Relaxed surfaces of VScO3 (Ibca)

Miller indices refer to the conventional cell with roughly a = 9.6 Å, b = 9.6 Å, c = 9.6 Å. A slab's termination, or an adsorbate's site, needn't be the most stable one. Unless it was free, the lattice is the bulk crystal's, which may come from another functional.

A (111) slab with O2H added as an adsorbate (1 H, 74 O, 24 Sc and 24 V atoms, net moment 47 μB), relaxed in r2SCAN+U with the first 40 atoms held:
123
Lattice="13.5408 0 0 -6.7662 11.8425 0 0 0 22.4715" pbc="T T F"
O 5.202 11.188 6.242
O -0.057 2.121 6.311
O -5.225 11.053 6.338
O 6.631 8.217 6.494
O 3.516 1.996 6.638
O 6.494 2.235 6.652
O 10.334 2.387 6.652
O 8.535 4.992 6.665
O 5.167 5.245 6.672
O -1.707 11.318 6.745
O -1.948 4.868 6.774
O 3.675 7.966 6.758
Sc 8.452 2.959 7.034
Sc 6.967 6.295 7.019
V -0.006 0.175 7.089
Sc 10.512 0.409 7.139
V 4.83 3.315 7.105
V 8.157 9.276 7.134
V 6.638 0.43 7.249
Sc 1.655 2.769 7.154
Sc 5.099 9.391 7.247
Sc 3.162 0.039 7.323
V -1.437 3.022 7.342
V -3.402 5.991 7.262
V 3.526 6.15 7.289
Sc -0.354 5.956 7.495
O 1.501 6.864 7.544
O -1.889 7.385 7.494
V 2.067 8.846 7.524
Sc -1.643 9.406 7.503
O 0.382 9.834 7.59
O 8.501 0.867 7.801
O 3.039 4.261 7.796
O 8.702 7.395 7.771
O 3.276 10.349 7.912
O 0.322 4.075 8.035
O -3.653 9.813 8.012
O 12.062 1.074 8.23
O 6.775 10.237 8.219
O 1.512 1.102 8.265
O 5.289 3.221 8.993
O 8.283 3.299 9.005
O 6.623 6.057 9.015
O 6.461 0.272 9.213
O -3.27 5.861 9.279
O 3.639 6.375 9.297
O 3.675 0.129 9.425
O -1.805 3.461 9.403
O -0.346 6.199 9.483
O 1.883 8.844 9.521
O 4.85 8.827 9.482
O -1.518 9.225 9.5
V 8.216 1.27 9.775
Sc 3.609 4.32 9.792
Sc 1.653 6.802 9.768
Sc 8.462 6.891 9.757
V -1.97 7.301 9.781
Sc 0.303 10.199 9.787
V -0.013 4.159 9.98
V 6.758 4.161 9.984
V -3.374 10.077 9.967
V 3.389 10.078 9.997
V 1.943 1.001 10.176
Sc 5.049 1.423 10.187
Sc 11.878 1.519 10.193
Sc 9.911 3.992 10.173
V 5.308 7.055 10.196
Sc 6.489 9.981 10.246
O 0.312 2.132 10.478
O -3.691 8.173 10.508
O -5.209 10.913 10.525
O 1.886 11.336 10.549
O 4.877 11.326 10.475
O 1.782 4.866 10.571
O 9.88 1.941 10.663
O 3.252 2.461 10.67
O 7.066 8.039 10.762
O 6.894 2.261 10.953
O 5.236 5.024 10.966
O 8.238 5.104 10.972
O -1.533 7.239 11.706
O 1.53 7.248 11.729
O -0.085 9.903 11.795
O -0.334 4.256 11.939
O -3.036 10.294 11.874
O 3.477 9.823 12.082
O 4.83 0.919 12.154
O 10.478 4.052 12.169
O 5.027 7.458 12.18
O 1.862 0.982 12.378
O 12.001 1.461 12.436
O 6.421 10.379 12.422
Sc 0.334 2.371 12.466
V 4.711 11.316 12.47
V 1.453 5.292 12.608
Sc -3.186 8.256 12.618
Sc -4.976 10.797 12.593
V 9.985 2.157 12.677
V 3.384 2.278 12.695
V 6.894 7.9 12.726
Sc 1.634 10.757 12.717
Sc -1.68 5.552 12.788
Sc 3.033 7.913 12.848
Sc 6.515 2.015 12.933
V 8.685 4.991 12.86
Sc 5.081 5.358 12.937
V 0.018 8.128 12.863
V -1.516 10.849 13.036
O 9.794 0.352 13.217
O 1.935 3.453 13.185
O -5.048 8.834 13.191
O 8.332 3.057 13.288
O 5.002 3.318 13.289
O 3.201 5.933 13.344
O 7.035 6.089 13.318
O -3.531 6.313 13.315
O 6.731 0.018 13.544
O 0.04 6.275 13.604
O 1.536 8.987 13.732
O -1.587 9.144 13.686
O -3.079 11.407 14.12
O -3.236 10.839 15.446
H -2.542 11.295 15.939

A (111) slab with O2H added as an adsorbate (1 H, 74 O, 24 Sc and 24 V atoms, net moment 47 μB), relaxed in r2SCAN+U with the first 40 atoms held:
123
Lattice="13.5408 0 0 -6.7662 11.8425 0 0 0 22.4715" pbc="T T F"
O 5.202 11.188 6.242
O -0.057 2.121 6.311
O -5.225 11.053 6.338
O 6.631 8.217 6.494
O 3.516 1.996 6.638
O 6.494 2.235 6.652
O 10.334 2.387 6.652
O 8.535 4.992 6.665
O 5.167 5.245 6.672
O -1.707 11.318 6.745
O -1.948 4.868 6.774
O 3.675 7.966 6.758
Sc 8.452 2.959 7.034
Sc 6.967 6.295 7.019
V -0.006 0.175 7.089
Sc 10.512 0.409 7.139
V 4.83 3.315 7.105
V 8.157 9.276 7.134
V 6.638 0.43 7.249
Sc 1.655 2.769 7.154
Sc 5.099 9.391 7.247
Sc 3.162 0.039 7.323
V -1.437 3.022 7.342
V -3.402 5.991 7.262
V 3.526 6.15 7.289
Sc -0.354 5.956 7.495
O 1.501 6.864 7.544
O -1.889 7.385 7.494
V 2.067 8.846 7.524
Sc -1.643 9.406 7.503
O 0.382 9.834 7.59
O 8.501 0.867 7.801
O 3.039 4.261 7.796
O 8.702 7.395 7.771
O 3.276 10.349 7.912
O 0.322 4.075 8.035
O -3.653 9.813 8.012
O 12.062 1.074 8.23
O 6.775 10.237 8.219
O 1.512 1.102 8.265
O 5.288 3.222 8.993
O 8.283 3.3 9.004
O 6.623 6.058 9.015
O 6.462 0.272 9.212
O -3.27 5.861 9.279
O 3.638 6.376 9.297
O 3.676 0.128 9.424
O -1.806 3.461 9.402
O -0.346 6.198 9.482
O 1.882 8.844 9.521
O 4.851 8.827 9.484
O -1.518 9.223 9.501
V 8.216 1.27 9.774
Sc 3.608 4.32 9.792
Sc 1.651 6.803 9.768
Sc 8.462 6.892 9.756
V -1.969 7.3 9.782
Sc 0.301 10.2 9.79
V -0.012 4.159 9.98
V 6.758 4.161 9.983
V -3.372 10.077 9.968
V 3.388 10.079 9.997
V 1.945 0.999 10.176
Sc 5.05 1.423 10.188
Sc 11.877 1.521 10.193
Sc 9.91 3.992 10.172
V 5.308 7.055 10.196
Sc 6.487 9.985 10.248
O 0.313 2.129 10.479
O -3.69 8.174 10.509
O -5.206 10.91 10.52
O 1.886 11.337 10.548
O 4.874 11.328 10.471
O 1.781 4.867 10.573
O 9.879 1.941 10.662
O 3.252 2.46 10.67
O 7.066 8.039 10.764
O 6.894 2.262 10.951
O 5.234 5.024 10.967
O 8.238 5.104 10.972
O -1.53 7.231 11.704
O 1.516 7.254 11.728
O -0.089 9.914 11.797
O -0.338 4.252 11.938
O -3.036 10.295 11.882
O 3.48 9.823 12.081
O 4.832 0.919 12.153
O 10.478 4.051 12.168
O 5.034 7.457 12.186
O 1.867 0.98 12.379
O 11.997 1.467 12.434
O 6.426 10.419 12.418
Sc 0.334 2.368 12.465
V 4.709 11.322 12.467
V 1.448 5.293 12.61
Sc -3.188 8.254 12.615
Sc -4.986 10.794 12.588
V 9.987 2.157 12.677
V 3.383 2.276 12.693
V 6.905 7.865 12.724
Sc 1.633 10.76 12.717
Sc -1.68 5.548 12.792
Sc 3.031 7.915 12.843
Sc 6.515 2.014 12.931
V 8.688 4.982 12.86
Sc 5.075 5.35 12.938
V 0.014 8.13 12.867
V -1.515 10.847 13.047
O 9.792 0.354 13.217
O 1.935 3.451 13.183
O 8.485 8.829 13.186
O 8.332 3.055 13.288
O 4.999 3.315 13.29
O 3.197 5.933 13.335
O 7.032 6.066 13.327
O -3.534 6.311 13.313
O 6.738 0.022 13.542
O 0.042 6.262 13.612
O 1.54 8.986 13.728
O -1.582 9.13 13.68
O -3.061 11.404 14.137
O -3.146 10.87 15.483
H -2.674 11.55 15.983

A (111) slab with O2H added as an adsorbate (1 H, 74 O, 24 Sc and 24 V atoms, net moment 47 μB), relaxed in r2SCAN+U with the first 40 atoms held:
123
Lattice="13.5408 0 0 -6.7662 11.8425 0 0 0 22.4715" pbc="T T F"
O 5.202 11.188 6.242
O -0.057 2.121 6.311
O -5.225 11.053 6.338
O 6.631 8.217 6.494
O 3.516 1.996 6.638
O 6.494 2.235 6.652
O 10.334 2.387 6.652
O 8.535 4.992 6.665
O 5.167 5.245 6.672
O -1.707 11.318 6.745
O -1.948 4.868 6.774
O 3.675 7.966 6.758
Sc 8.452 2.959 7.034
Sc 6.967 6.295 7.019
V -0.006 0.175 7.089
Sc 10.512 0.409 7.139
V 4.83 3.315 7.105
V 8.157 9.276 7.134
V 6.638 0.43 7.249
Sc 1.655 2.769 7.154
Sc 5.099 9.391 7.247
Sc 3.162 0.039 7.323
V -1.437 3.022 7.342
V -3.402 5.991 7.262
V 3.526 6.15 7.289
Sc -0.354 5.956 7.495
O 1.501 6.864 7.544
O -1.889 7.385 7.494
V 2.067 8.846 7.524
Sc -1.643 9.406 7.503
O 0.382 9.834 7.59
O 8.501 0.867 7.801
O 3.039 4.261 7.796
O 8.702 7.395 7.771
O 3.276 10.349 7.912
O 0.322 4.075 8.035
O -3.653 9.813 8.012
O 12.062 1.074 8.23
O 6.775 10.237 8.219
O 1.512 1.102 8.265
O 5.289 3.221 8.993
O 8.283 3.298 9.005
O 6.624 6.057 9.014
O 6.461 0.272 9.213
O -3.269 5.86 9.278
O 3.639 6.376 9.297
O 3.676 0.13 9.423
O -1.804 3.46 9.404
O -0.346 6.198 9.483
O 1.882 8.844 9.521
O 4.85 8.828 9.482
O -1.518 9.223 9.498
V 8.215 1.27 9.776
Sc 3.61 4.322 9.792
Sc 1.653 6.803 9.771
Sc 8.462 6.89 9.756
V -1.969 7.3 9.779
Sc 0.301 10.197 9.79
V -0.011 4.158 9.981
V 6.759 4.162 9.985
V -3.373 10.077 9.962
V 3.389 10.078 9.997
V 1.946 1.001 10.179
Sc 5.05 1.425 10.188
Sc 11.88 1.519 10.194
Sc 9.911 3.991 10.173
V 5.308 7.055 10.196
Sc 6.488 9.982 10.245
O 0.316 2.13 10.482
O -3.689 8.173 10.503
O -5.207 10.913 10.522
O 1.883 11.334 10.55
O 4.876 11.326 10.474
O 1.782 4.867 10.571
O 9.881 1.94 10.662
O 3.253 2.462 10.672
O 7.067 8.039 10.761
O 6.893 2.261 10.954
O 5.237 5.028 10.965
O 8.239 5.104 10.971
O -1.531 7.239 11.705
O 1.526 7.251 11.73
O -0.096 9.896 11.797
O -0.334 4.254 11.94
O -3.03 10.295 11.865
O 3.479 9.821 12.08
O 4.825 0.922 12.157
O 10.478 4.052 12.168
O 5.031 7.46 12.182
O 1.871 0.978 12.39
O 12 1.462 12.435
O 6.426 10.389 12.419
Sc 0.335 2.367 12.471
V 4.71 11.315 12.469
V 1.451 5.295 12.608
Sc -3.182 8.256 12.604
Sc -4.98 10.792 12.588
V 9.988 2.155 12.677
V 3.384 2.29 12.697
V 6.899 7.891 12.725
Sc 1.631 10.754 12.715
Sc -1.68 5.551 12.788
Sc 3.031 7.914 12.85
Sc 6.517 2.022 12.937
V 8.688 4.989 12.86
Sc 5.08 5.36 12.938
V 0.013 8.129 12.868
V -1.522 10.881 13.026
O 9.794 0.35 13.212
O 1.934 3.456 13.182
O -5.044 8.83 13.186
O 8.334 3.058 13.285
O 5.002 3.324 13.28
O 3.199 5.933 13.34
O 7.037 6.085 13.319
O -3.529 6.315 13.312
O 6.739 0.022 13.52
O 0.037 6.274 13.606
O 1.536 8.989 13.732
O -1.608 9.147 13.719
O -3.026 11.355 14.147
H -2.517 9.912 15.245
O -3.031 10.722 15.446

A (111) slab (72 O, 24 Sc and 24 V atoms, net moment 48 μB), relaxed in r2SCAN+U with the first 40 atoms held:
120
Lattice="13.5408 0 0 -6.7662 11.8425 0 0 0 22.4715" pbc="T T F"
O 5.202 11.188 6.242
O -0.057 2.121 6.311
O -5.225 11.053 6.338
O 6.631 8.217 6.494
O 3.516 1.996 6.638
O 6.494 2.235 6.652
O 10.334 2.387 6.652
O 8.535 4.992 6.665
O 5.167 5.245 6.672
O -1.707 11.318 6.745
O -1.948 4.868 6.774
O 3.675 7.966 6.758
Sc 8.452 2.959 7.034
Sc 6.967 6.295 7.019
V -0.006 0.175 7.089
Sc 10.512 0.409 7.139
V 4.83 3.315 7.105
V 8.157 9.276 7.134
V 6.638 0.43 7.249
Sc 1.655 2.769 7.154
Sc 5.099 9.391 7.247
Sc 3.162 0.039 7.323
V -1.437 3.022 7.342
V -3.402 5.991 7.262
V 3.526 6.15 7.289
Sc -0.354 5.956 7.495
O 1.501 6.864 7.544
O -1.889 7.385 7.494
V 2.067 8.846 7.524
Sc -1.643 9.406 7.503
O 0.382 9.834 7.59
O 8.501 0.867 7.801
O 3.039 4.261 7.796
O 8.702 7.395 7.771
O 3.276 10.349 7.912
O 0.322 4.075 8.035
O -3.653 9.813 8.012
O 12.062 1.074 8.23
O 6.775 10.237 8.219
O 1.512 1.102 8.265
O 5.283 3.21 8.998
O 8.288 3.301 9.006
O 6.629 6.051 9.015
O 6.459 0.283 9.215
O -3.266 5.869 9.283
O 3.636 6.369 9.3
O 3.674 0.127 9.443
O -1.801 3.457 9.402
O -0.346 6.195 9.481
O 1.887 8.835 9.519
O 4.842 8.811 9.457
O -1.525 9.238 9.509
V 8.219 1.275 9.778
Sc 3.606 4.319 9.793
Sc 1.641 6.796 9.776
Sc 8.467 6.891 9.76
V -1.966 7.309 9.799
Sc 0.317 10.206 9.769
V -0.009 4.158 9.985
V 6.762 4.158 9.986
V -3.391 10.08 9.986
V 3.379 10.079 9.986
V 1.949 1.007 10.171
Sc 5.056 1.424 10.211
Sc 11.882 1.52 10.195
Sc 9.918 3.998 10.178
V 5.306 7.04 10.193
Sc 6.441 9.952 10.202
O 0.329 2.122 10.489
O -3.692 8.19 10.528
O -5.258 10.92 10.463
O 1.915 11.347 10.514
O 4.871 11.324 10.453
O 1.784 4.859 10.568
O 9.888 1.947 10.671
O 3.249 2.447 10.688
O 7.065 8.032 10.757
O 6.895 2.264 10.956
O 5.236 5.016 10.965
O 8.241 5.105 10.973
O -1.529 7.213 11.705
O 1.46 7.244 11.74
O -0.019 9.924 11.753
O -0.34 4.241 11.936
O -3.129 10.346 11.959
O 3.481 9.811 12.059
O 4.822 0.921 12.201
O 10.486 4.054 12.175
O 5.023 7.449 12.169
O 12.023 1.451 12.426
O 6.375 10.321 12.38
V 4.691 11.313 12.447
O 1.873 0.932 12.476
Sc 0.337 2.361 12.476
Sc -5.139 10.753 12.469
V 1.42 5.294 12.63
Sc -3.181 8.276 12.646
V 9.999 2.167 12.682
V 3.383 2.326 12.708
V 6.885 7.886 12.722
Sc 1.659 10.768 12.722
Sc -1.671 5.548 12.817
Sc 3.012 7.908 12.831
V -1.399 10.882 12.838
V 8.695 5.001 12.866
Sc 5.072 5.358 12.937
V -0.013 8.143 12.881
Sc 6.556 2.021 12.952
O 9.849 0.351 13.213
O 1.931 3.449 13.197
O 8.465 8.841 13.225
O 8.355 3.071 13.298
O 4.988 3.325 13.304
O 3.19 5.93 13.319
O 7.029 6.082 13.32
O -3.533 6.32 13.333
O 6.892 0.099 13.478
O -1.56 9.104 13.633
O 0.041 6.195 13.66
O 1.554 8.97 13.727
